Computed properties of Ir3Mg4 (R-3m)

Ir3Mg4 was derived from Ir3In4 (R-3m; itself a constructed crystal) by replacing In by Mg.

Method
PBEsol: plane-wave DFT (our DFT code), gave the structure
HSE06: hybrid DFT (our DFT code), relaxed for itself
PET-OMat-S: machine-learned potential, relaxed for itself
MGGAC: meta-GGA DFT (VASP), at the PBEsol geometry

Computing times, on virtual CPUs of a shared AMD EPYC server
Method | k-points | One run
PBEsol (our DFT code) | 9×9×9 | 53 s on 1 CPU
MGGAC (VASP) | 9×9×9 | not given
r2SCAN (GPAW) | 9×9×9 | not given
HSE06 (our DFT code) | 7×7×7 | 34 s on 6 CPUs
PET-OMat-S | n/a | under 1 s on 1 CPU
One run is the wall time to compute the 7-atom cell from scratch, at fixed geometry with those k-points, plus any analysis of its bands, orbitals and charges, which differs between methods.

PBEsol: This metal's shear constants change too much with the k-mesh or smearing to give. HSE06 tends to make a metal's bands too wide and its moments too large, so a GGA is often nearer to measurement. MGGAC is a meta-GGA whose exchange comes from a model hole and depends on the kinetic energy density alone. The density of states is a broadened average over interpolated bands, and can be 20% or more from the value at the Fermi level itself. A review of the runs doubts the volume per atom, density of states and highest phonon at Γ from r2SCAN (GPAW), HSE06 (our DFT code) and PET-OMat-S, as this method may have relaxed the cell to another structure than the given one.

Structure
The crystal is trigonal (R-3m). Its primitive cell in extended XYZ format, in Å:
7
Lattice="-2.2416 3.8826 0 2.2416 3.8826 0 -2.2416 -1.2942 -6.4703" pbc="T T T"
Mg 0 2.588 -3.846
Mg -2.242 3.883 -2.624
Mg -2.242 1.294 -5.063
Mg 0 5.177 -1.407
Ir 0 0 0
Ir 0 2.588 -1.19
Ir -2.242 3.883 -5.28

Properties
Method | Formation energy (eV/atom) | Volume per atom (Å³) | Density of states at E_F (states/eV per atom) | Highest phonon at Γ (cm⁻¹)
PBEsol | −0.074 | 16.09 | 0.82 | 343
HSE06 | −0.178 | 16.75 | 0.56 | 332
PET-OMat-S | −0.172 | 17.15 | n/a | 324
MGGAC | n/a | n/a | 0.72 | n/a

It has no band gap in PBEsol, and the states at the Fermi level are mainly Ir d. It has none in HSE06 either.

Stability
At 0 K, PBEsol finds it unstable against strain, though HSE06 finds no imaginary vibration at the zone centre.